Relaxed surfaces of GaTaO4 (Pnc2)

Miller indices refer to the conventional cell with roughly a = 5.0 Å, b = 4.7 Å, c = 5.7 Å. A slab's termination, or an adsorbate's site, needn't be the most stable one. Unless it was free, the lattice is the bulk crystal's, which may come from another functional.

A (001) slab (4 Ga, 16 O and 4 Ta atoms), relaxed in r2SCAN with the first 12 atoms held:
24
Lattice="4.6368 0 0 0 4.9355 0 0 0 24.8052" pbc="T T F"
O 3.596 1.623 10.238
O 1.041 3.312 10.238
Ga 0 0 10.551
Ta 2.318 2.468 11.36
O 1.255 0.877 11.78
O 3.382 4.059 11.78
O 3.36 1.623 13.025
O 1.277 3.312 13.025
Ga 2.318 0 13.338
Ta 0 2.468 14.148
O 1.064 0.877 14.567
O 3.573 4.059 14.567
O 3.442 1.423 7.459
O 1.195 3.512 7.459
Ga 2.318 0 8.051
Ta 0 2.468 8.468
O 1.077 0.929 9.041
O 3.56 4.007 9.041
O 3.61 1.53 15.782
O 1.026 3.406 15.782
Ga 0 0 16.265
Ta 2.318 2.468 16.745
O 1.227 1.11 17.426
O 3.41 3.825 17.426

A (110) slab (16 Ga, 64 O and 16 Ta atoms), relaxed in r2SCAN with the first 36 atoms held:
96
Lattice="6.7719 0 0 0 11.151 0 0 0 28.4175" pbc="T T F"
O 0.089 1.551 12.205
O 0.089 7.127 12.205
O 0.22 4.339 12.344
O 0.22 9.915 12.344
Ta 4.973 1.971 12.519
Ga 1.587 2.78 12.519
Ta 4.973 7.546 12.519
Ga 1.587 8.356 12.519
O 2.955 4.339 12.694
O 2.955 9.915 12.694
O 3.086 1.551 12.833
O 3.086 7.127 12.833
O 5.071 0.306 13.856
O 5.071 5.881 13.856
O 5.233 3.093 14.028
O 5.233 8.669 14.028
Ta 6.561 4.758 14.209
Ga 3.175 5.568 14.209
Ta 6.561 10.334 14.209
Ga 3.175 11.144 14.209
O 1.117 3.093 14.39
O 1.117 8.669 14.39
O 1.279 0.306 14.561
O 1.279 5.881 14.561
O 3.264 1.551 15.584
O 3.264 7.127 15.584
O 3.395 4.339 15.724
O 3.395 9.915 15.724
Ta 1.376 1.971 15.898
Ga 4.762 2.78 15.898
Ta 1.376 7.546 15.898
Ga 4.762 8.356 15.898
O 6.13 4.339 16.073
O 6.13 9.915 16.073
O 6.26 1.551 16.213
O 6.26 7.127 16.213
O 5.733 4.127 7.224
O 1.663 6.265 7.398
O 1.802 0.761 7.515
O 1.751 8.858 7.664
O 1.505 3.639 7.943
Ta 0.287 5.103 8.015
Ga 1.222 10.429 8.289
O 3.837 2.379 8.66
O 4.053 7.255 8.651
Ta 1.998 2.086 8.85
Ta 2.225 7.485 8.809
Ga 5.541 2.866 8.867
O 3.983 9.849 9.053
O 6.754 6.967 9.236
Ga 5.417 8.434 9.237
O 6.582 9.961 9.338
O 0.011 1.645 9.356
O 6.401 4.414 9.668
O 1.92 0.225 10.162
O 2.03 5.737 10.174
O 2.133 8.546 10.581
O 2.115 3.046 10.659
Ta 3.394 10.243 10.744
Ga 6.739 0.097 10.799
Ga 0.082 5.692 10.945
O 4.717 3.138 11.044
Ta 3.405 4.617 10.957
O 4.846 8.679 11.062
O 4.846 0.343 11.163
O 4.821 5.883 11.183
O 1.529 0.307 17.234
O 1.504 5.918 17.255
O 1.504 3.103 17.356
O 1.633 8.713 17.374
Ga 6.268 0.117 17.473
Ta 2.945 10.192 17.461
Ga 6.383 5.673 17.619
Ta 2.956 4.668 17.673
O 4.217 2.97 17.837
O 4.235 8.622 17.759
O 4.32 0.162 18.243
O 4.43 5.8 18.256
O 6.721 9.99 18.75
O 6.54 4.386 19.079
O 6.338 7.221 19.062
O 6.368 1.391 19.182
Ga 0.933 2.858 19.181
O 2.367 4.274 19.365
Ta 4.125 1.909 19.608
Ta 4.352 7.662 19.568
Ga 0.809 8.442 19.55
O 2.297 1.679 19.767
O 2.513 7.954 19.758
Ga 5.128 4.853 20.129
Ta 6.063 10.678 20.403
O 4.845 9.214 20.475
O 4.599 3.283 20.754
O 4.548 6.336 20.902
O 4.687 0.69 21.019
O 0.617 9.702 21.194

A (111) slab (8 Ga, 32 O and 8 Ta atoms), relaxed in r2SCAN with the first 21 atoms held:
48
Lattice="6.7719 0 0 3.1749 6.5197 0 0 0 27.2542" pbc="T T F"
O 8.051 6.441 11.329
Ga 6.772 0.006 11.793
Ga 8.359 3.266 11.793
O 5.071 6.075 11.932
Ta 3.386 0.699 12.212
Ta 4.973 3.959 12.212
O 3.086 4.48 12.161
O 6.861 4.154 12.698
O 4.714 2.216 12.921
O 2.058 2.029 13.23
O 6.552 0.272 13.725
O 3.817 0.091 14.024
O 4.876 4.689 14.219
Ga 5.184 1.514 14.683
Ga 6.772 4.774 14.683
O 8.668 4.324 14.822
Ta 1.799 2.207 15.102
O 6.683 2.728 15.051
Ta 3.386 5.467 15.102
O 3.686 2.403 15.588
O 1.539 0.465 15.811
O 8.608 5.081 7.444
O 5.834 3.713 8.013
O 1.475 1.867 8.354
O 5.06 1.26 8.858
Ga 4.944 4.979 9.014
Ta 8.321 5.64 9.046
Ga 3.122 1.488 9.083
O 6.318 6.175 9.073
Ta 6.664 2.467 9.178
O 3.42 5.797 9.625
O 7.877 3.967 9.998
O 5.227 3.684 10.39
O 2.973 2.041 10.851
O 7.022 1.771 11.035
O 5.671 0.308 16.14
O 6.404 5.092 16.789
O 3.738 4.782 16.87
O 1.81 2.856 17.172
Ga 3.779 2.968 17.381
Ga 2.259 0.013 17.511
O 5.584 2.637 17.901
Ta 5.666 0.571 18.003
O 3.648 1.145 18.085
Ta 7.266 3.795 18.195
O 0.706 0.488 18.431
O 8.227 5.471 18.65
O 7.257 3.334 19.861

A (112) slab (10 Ga, 40 O and 10 Ta atoms), relaxed in r2SCAN with the first 30 atoms held:
60
Lattice="6.7719 0 0 -0.4221 8.7617 0 0 0 27.9134" pbc="T T F"
O 2.955 2.225 11.639
O 5.233 4.047 11.751
Ga 0 0.005 11.877
O 0.22 1.955 11.861
O 1.474 8.295 11.86
O 3.264 6.229 11.95
Ta 3.386 0.52 12.502
Ga 1.587 3.082 12.953
Ta 4.973 3.597 13.577
O 1.279 6.232 13.562
O 4.714 1.719 13.671
O 3.086 4.106 13.701
O 6.13 8.38 13.789
O 2.058 1.44 13.901
O 5.071 5.688 14.011
Ga 3.175 6.159 14.028
O 3.395 8.11 14.012
O 0.089 3.622 14.101
Ta -0.211 6.675 14.652
Ga 5.184 0.475 15.103
Ta 1.799 0.99 15.728
O 4.876 3.626 15.712
O 1.117 7.874 15.822
O 6.683 1.5 15.851
O 2.955 5.773 15.94
O 5.233 7.595 16.052
O 1.896 3.081 16.161
Ga 0 3.553 16.178
O 0.22 5.503 16.162
O 3.686 1.015 16.251
O 5.118 8.756 7.324
O 3.074 0.563 8.991
Ta 4.661 8.76 8.989
O 1.414 2.868 9.295
Ga 1.255 8.266 9.27
O 4.38 6.979 9.414
O 4.961 2.18 9.51
O 6.008 4.778 9.613
O 1.555 6.555 9.609
O 0.139 0.216 9.8
Ga 3.074 2.294 9.782
Ta 6.56 3.142 10.247
Ga 4.901 5.853 10.784
O 4.838 0.126 11.428
Ta 1.405 6.147 11.429
O 1.144 4.3 11.515
O 6.303 6.785 11.612
Ta 3.511 3.981 16.906
Ga 1.618 6.7 17.18
O 1.679 0.916 17.88
Ta 5.029 7.095 17.857
O -0.143 3.287 18.023
O 4.367 5.335 18.045
O 3.013 7.621 18.11
Ga 3.569 0.827 18.151
O 3.692 2.713 18.27
O 0.048 6.982 18.324
O 5.366 0.287 18.6
Ta 0.108 1.603 18.755
O 0.504 1.815 20.414

A (210) slab (20 Ga, 80 O and 20 Ta atoms), relaxed in r2SCAN with the first 40 atoms held:
120
Lattice="10.5053 0 0 0 11.151 0 0 0 25.7922" pbc="T T F"
O 0.527 1.551 10.902
O 0.527 7.127 10.902
O 5.983 3.093 10.974
O 0.696 4.339 10.992
O 5.983 8.669 10.974
O 0.696 9.915 10.992
Ta 9.346 1.971 11.807
Ga 4.093 5.568 11.807
Ta 9.346 7.546 11.807
Ga 4.093 11.144 11.807
O 2.203 3.093 12.64
O 7.491 4.339 12.622
O 2.203 8.669 12.64
O 7.491 9.915 12.622
O 7.659 1.551 12.712
O 7.659 7.127 12.712
O 2.411 0.306 12.751
O 2.411 5.881 12.751
Ga 6.14 2.78 12.896
Ta 0.887 4.758 12.896
Ga 6.14 8.356 12.896
Ta 0.887 10.334 12.896
O 9.868 0.306 13.041
O 9.868 5.881 13.041
O 4.62 1.551 13.081
O 4.62 7.127 13.081
O 10.077 3.093 13.152
O 4.789 4.339 13.17
O 10.077 8.669 13.152
O 4.789 9.915 13.17
Ta 2.934 1.971 13.985
Ga 8.187 5.568 13.985
Ta 2.934 7.546 13.985
Ga 8.187 11.144 13.985
O 6.296 3.093 14.818
O 1.079 4.339 14.8
O 6.296 8.669 14.818
O 1.079 9.915 14.8
O 1.247 1.551 14.89
O 1.247 7.127 14.89
O 2.02 0.241 6.644
Ta 1.003 1.59 7.525
O 9.703 2.166 7.536
O 4.365 5.896 7.829
O 4.101 9.024 7.766
O 2.067 3.011 8.036
O 9.233 9.69 8.114
O 9.479 6.606 8.211
Ta 2.86 10.358 8.213
O 4.161 0.604 8.378
O 4.669 3.382 8.442
Ga 6.053 5.578 8.421
O 6.618 7.367 8.405
Ga 8.227 2.627 8.526
O 1.511 5.558 8.529
Ga 8.52 8.069 8.508
Ta 3.121 4.688 8.607
O 6.821 1.547 8.652
O 7.382 4.36 8.651
O 1.564 9.076 8.794
O 1.08 0.452 8.928
O 6.392 9.848 9.002
Ta 5.113 8.357 9.287
Ta 5.12 1.88 9.453
Ga 0.009 5.901 9.532
Ga 10.221 10.313 9.483
O 3.65 7.4 10.236
O 3.49 9.996 10.252
O 8.804 0.232 10.438
O 8.665 3.044 10.35
O 3.286 4.542 10.443
O 5.812 5.723 10.439
O 8.584 8.626 10.438
O 3.481 1.744 10.595
Ga 2.09 8.482 10.557
O 8.813 5.831 10.652
Ta 7.187 10.347 10.669
Ga 1.938 2.716 10.847
Ta 7.335 4.614 10.77
O 5.738 0.393 10.926
O 6.542 5.968 14.866
Ga 10.342 8.291 14.945
Ta 4.945 10.19 15.022
O 3.466 0.256 15.14
Ta 5.093 4.772 15.123
Ga 10.19 2.907 15.235
O 8.799 7.32 15.197
O 8.994 10.118 15.349
O 6.468 0.147 15.353
O 3.696 3.051 15.355
O 3.475 5.807 15.354
O 3.615 8.62 15.442
O 8.789 4.421 15.54
O 8.63 1.824 15.557
Ga 1.766 0.326 16.26
Ga 2.059 4.738 16.309
Ta 7.16 7.455 16.339
Ta 7.167 2.782 16.505
O 5.887 4.273 16.791
O 0.695 6.027 16.864
O 0.211 3.5 16.998
O 5.459 7.123 17.14
O 4.898 9.935 17.142
Ta 9.159 10.264 17.185
Ga 3.76 2.493 17.284
Ga 4.053 8.203 17.266
O 0.263 11.133 17.263
Ga 6.227 0.003 17.371
O 5.662 1.792 17.387
O 8.119 6.18 17.414
O 7.61 8.958 17.351
O 2.801 1.031 17.581
Ta 9.42 4.782 17.579
O 3.047 4.115 17.678
O 10.213 8.587 17.756
O 7.915 0.321 17.963
O 8.179 3.448 18.026
Ta 0.771 7.165 18.267
O 2.577 7.741 18.256
O 10.26 5.817 19.148
